Relaxed structures: F-43m InP(110) on R-3c NdAlO3(10-14)

3 cells of InP(110) on 2 of NdAlO3(10-14), with [1-1-2] along [20-2-1]; the film is strained by +4.3% and +3.9% in the plane and −2.5% along its normal. The learned potential PET-MAD placed the film on the substrate, for up to three pairs of terminations. DFT then relaxed up to 6 Å on each side of the interface, with the rest of the substrate held and the rest of the film rigid, and the same atoms of each slab alone.

The interface (28 Al, 33 In, 28 Nd, 84 O and 33 P atoms), relaxed in r2SCAN+rVV10:
206
Lattice="0 7.4902 0 -10.6328 0 0 0 0 53.76" pbc="T T F"
O -8.963 3.624 6.743
O -3.646 3.624 6.743
O -6.991 7.37 6.745
O -1.674 7.37 6.745
O -10.592 1.733 7.712
Nd -7.983 1.732 7.706
O -5.276 1.733 7.712
Nd -2.667 1.732 7.706
Nd -7.968 5.48 7.705
O -5.356 5.481 7.71
Nd -2.651 5.48 7.705
O -0.04 5.481 7.71
Al -10.422 3.614 7.842
Al -5.106 3.614 7.842
Al -5.528 7.358 7.843
Al -0.211 7.358 7.843
O -6.742 3.571 8.872
O -1.425 3.571 8.872
O -9.21 7.316 8.876
O -3.893 7.316 8.876
O -9.442 3.666 9.352
O -4.125 3.666 9.352
O -6.511 7.412 9.353
O -1.194 7.412 9.353
O -8.078 1.747 10.448
O -2.761 1.747 10.448
O -7.87 5.492 10.449
O -2.554 5.492 10.449
Nd -10.623 1.739 10.464
Nd -5.307 1.739 10.464
Al -7.968 3.62 10.451
Al -2.652 3.62 10.451
Nd -5.327 5.484 10.464
Nd -0.011 5.484 10.464
Al -7.982 7.365 10.453
Al -2.666 7.365 10.453
O -6.522 3.519 11.663
O -1.206 3.519 11.663
O -9.428 7.264 11.664
O -4.111 7.264 11.664
O -9.18 3.739 11.944
O -3.864 3.739 11.944
O -6.77 7.484 11.943
O -1.453 7.484 11.943
O -10.382 1.759 13.139
Nd -7.975 1.759 13.139
O -5.066 1.759 13.139
Nd -2.658 1.759 13.139
Al -5.316 3.631 13.139
Al 0 3.631 13.139
Nd -7.975 5.504 13.139
O -5.567 5.504 13.139
Nd -2.658 5.504 13.139
O -0.251 5.504 13.139
Al -5.316 7.376 13.139
Al 0 7.376 13.139
O -6.771 3.468 14.334
O -1.454 3.468 14.334
O -9.178 7.213 14.334
O -3.862 7.213 14.334
O -6.52 0.079 14.583
O -1.204 0.079 14.583
O -9.429 3.824 14.583
O -4.113 3.824 14.583
O -8.225 1.787 15.777
Nd -5.316 1.787 15.777
O -2.909 1.787 15.777
Nd 0 1.787 15.777
Al -7.975 3.66 15.777
Al -2.658 3.66 15.777
O -7.724 5.532 15.777
Nd -5.316 5.532 15.777
O -2.408 5.532 15.777
Nd 0 5.532 15.777
Al -7.975 7.405 15.777
Al -2.658 7.405 15.777
O -6.52 3.496 16.972
O -1.204 3.496 16.972
O -9.429 7.241 16.972
O -4.113 7.241 16.972
O -6.771 0.107 17.221
O -1.454 0.107 17.221
O -9.178 3.852 17.221
O -3.862 3.852 17.221
O -10.382 1.816 18.415
Nd -7.975 1.816 18.415
O -5.066 1.816 18.415
Nd -2.658 1.816 18.415
Al -5.316 3.688 18.415
Al 0 3.688 18.415
Nd -7.975 5.561 18.415
O -5.567 5.561 18.415
Nd -2.658 5.561 18.415
O -0.251 5.561 18.415
Al -5.316 7.433 18.415
Al 0 7.433 18.415
O -6.824 3.549 19.571
O -1.494 3.549 19.554
O -9.135 7.316 19.588
O -3.823 7.308 19.561
O -6.483 0.097 19.941
O -1.166 0.106 19.909
O -9.465 3.826 19.937
O -4.152 3.835 19.901
Nd -10.594 1.841 21.048
Nd -5.31 1.875 21.047
Al -2.639 3.732 21.038
Nd -5.317 5.608 21.049
O -2.48 5.583 21.002
O -8.127 1.835 21.144
O -2.83 1.845 21.065
Al -7.974 3.714 21.098
O -7.809 5.592 21.097
Nd -0.033 5.578 21.071
Al -2.67 7.44 21.055
Al -7.973 7.452 21.097
O -1.109 3.614 22.108
O -6.458 3.699 22.123
O -4.198 7.383 22.126
O -9.448 7.33 22.194
O -1.499 0.006 22.616
O -3.82 3.877 22.595
O -9.104 3.793 22.73
O -6.854 0.054 22.775
O -10.549 1.784 23.63
O -5.17 1.932 23.579
Nd -2.657 1.919 23.569
Al -5.437 3.756 23.574
Al -10.539 7.412 23.605
Al -5.174 0.042 23.683
Al -0.162 3.676 23.735
O -0.166 5.565 23.678
Nd -7.954 5.604 23.793
O -5.351 5.633 23.76
Nd -2.65 5.596 23.819
Nd -8.085 1.831 23.88
O -3.631 0.14 24.681
O -1.712 3.604 24.664
O -6.814 3.716 24.745
O -9.293 7.26 24.935
P -9.509 3.589 26.307
P -6.231 0.775 26.408
In -10.286 6.058 26.632
P -2.243 5.912 26.695
In -3.701 0.479 26.821
In -6.992 3.236 26.834
P -2.482 2.154 28.41
In -10.498 2.305 28.352
In -3.26 4.587 28.569
P -5.905 4.727 28.556
In -6.953 7.141 28.557
P -9.511 7.367 28.632
In -3.328 0.938 30.536
P -5.958 0.971 30.539
P -9.556 3.491 30.483
In -6.91 3.421 30.559
In -10.472 5.946 30.557
P -2.443 5.965 30.579
In -10.444 2.191 32.572
P -2.436 2.234 32.572
P -5.981 4.731 32.572
In -3.356 4.687 32.572
P -9.525 7.228 32.572
In -6.9 7.184 32.572
In -3.356 0.942 34.601
P -5.981 0.986 34.601
In -6.9 3.439 34.601
P -9.525 3.483 34.601
In -10.444 5.936 34.601
P -2.436 5.98 34.601
In -10.444 2.191 36.631
P -2.436 2.234 36.631
P -5.981 4.731 36.631
In -3.356 4.687 36.631
P -9.525 7.228 36.631
In -6.9 7.184 36.631
In -3.356 0.942 38.66
P -5.981 0.986 38.661
In -6.9 3.439 38.66
P -9.525 3.483 38.661
In -10.444 5.936 38.66
P -2.436 5.98 38.661
In -10.444 2.191 40.69
P -2.436 2.234 40.69
P -5.981 4.731 40.69
In -3.356 4.687 40.69
P -9.525 7.228 40.69
In -6.9 7.184 40.69
In -3.364 0.928 42.687
P -5.996 0.959 42.737
In -6.908 3.425 42.687
P -9.54 3.456 42.737
In -10.452 5.921 42.687
P -2.452 5.953 42.737
P -2.432 2.231 44.75
P -5.977 4.727 44.75
P -9.521 7.224 44.75
In -10.452 2.17 44.814
In -3.363 4.667 44.814
In -6.907 7.164 44.814
In -3.596 0.602 46.307
In -7.141 3.099 46.307
In -0.052 5.596 46.307
P -6.059 0.87 46.932
P -9.603 3.367 46.932
P -2.514 5.864 46.932

The strained slab of F-43m InP(110) alone (33 In and 33 P atoms), relaxed in r2SCAN+rVV10:
66
Lattice="0 7.4902 0 -10.6328 0 0 0 0 34.56" pbc="T T F"
P -6.074 0.865 6.97
P -9.618 3.361 6.97
P -2.529 5.858 6.97
In -3.614 0.59 7.605
In -7.158 3.087 7.605
In -0.07 5.584 7.604
In -10.463 2.176 9.086
In -3.374 4.673 9.087
In -6.918 7.169 9.087
P -2.446 2.23 9.162
P -5.99 4.726 9.162
P -9.535 7.223 9.162
In -3.375 0.925 11.215
P -6.008 0.954 11.174
In -6.919 3.422 11.215
P -9.552 3.451 11.173
In -10.463 5.918 11.215
P -2.463 5.948 11.174
In -10.456 2.183 13.222
P -2.449 2.227 13.222
P -5.993 4.724 13.222
In -3.368 4.68 13.222
P -9.537 7.221 13.222
In -6.912 7.177 13.222
In -3.368 0.935 15.251
P -5.993 0.979 15.251
In -6.912 3.432 15.251
P -9.537 3.475 15.251
In -10.456 5.928 15.251
P -2.449 5.972 15.251
In -10.456 2.183 17.281
P -2.449 2.227 17.281
P -5.993 4.724 17.281
In -3.368 4.68 17.281
P -9.537 7.221 17.281
In -6.912 7.177 17.281
In -3.368 0.935 19.311
P -5.993 0.979 19.311
In -6.912 3.432 19.311
P -9.537 3.475 19.311
In -10.456 5.928 19.311
P -2.449 5.972 19.311
In -10.456 2.183 21.34
P -2.449 2.227 21.34
P -5.993 4.724 21.34
In -3.368 4.68 21.34
P -9.537 7.221 21.34
In -6.912 7.177 21.34
In -3.376 0.92 23.337
In -6.92 3.417 23.337
In -10.464 5.914 23.337
P -6.008 0.952 23.388
P -9.553 3.448 23.388
P -2.464 5.945 23.388
P -2.445 2.223 25.4
P -5.989 4.72 25.4
P -9.533 7.216 25.4
In -10.464 2.163 25.464
In -3.375 4.66 25.464
In -6.92 7.156 25.464
In -3.608 0.595 26.957
In -7.153 3.091 26.957
In -0.064 5.588 26.957
P -6.071 0.863 27.582
P -9.615 3.36 27.582
P -2.526 5.856 27.582
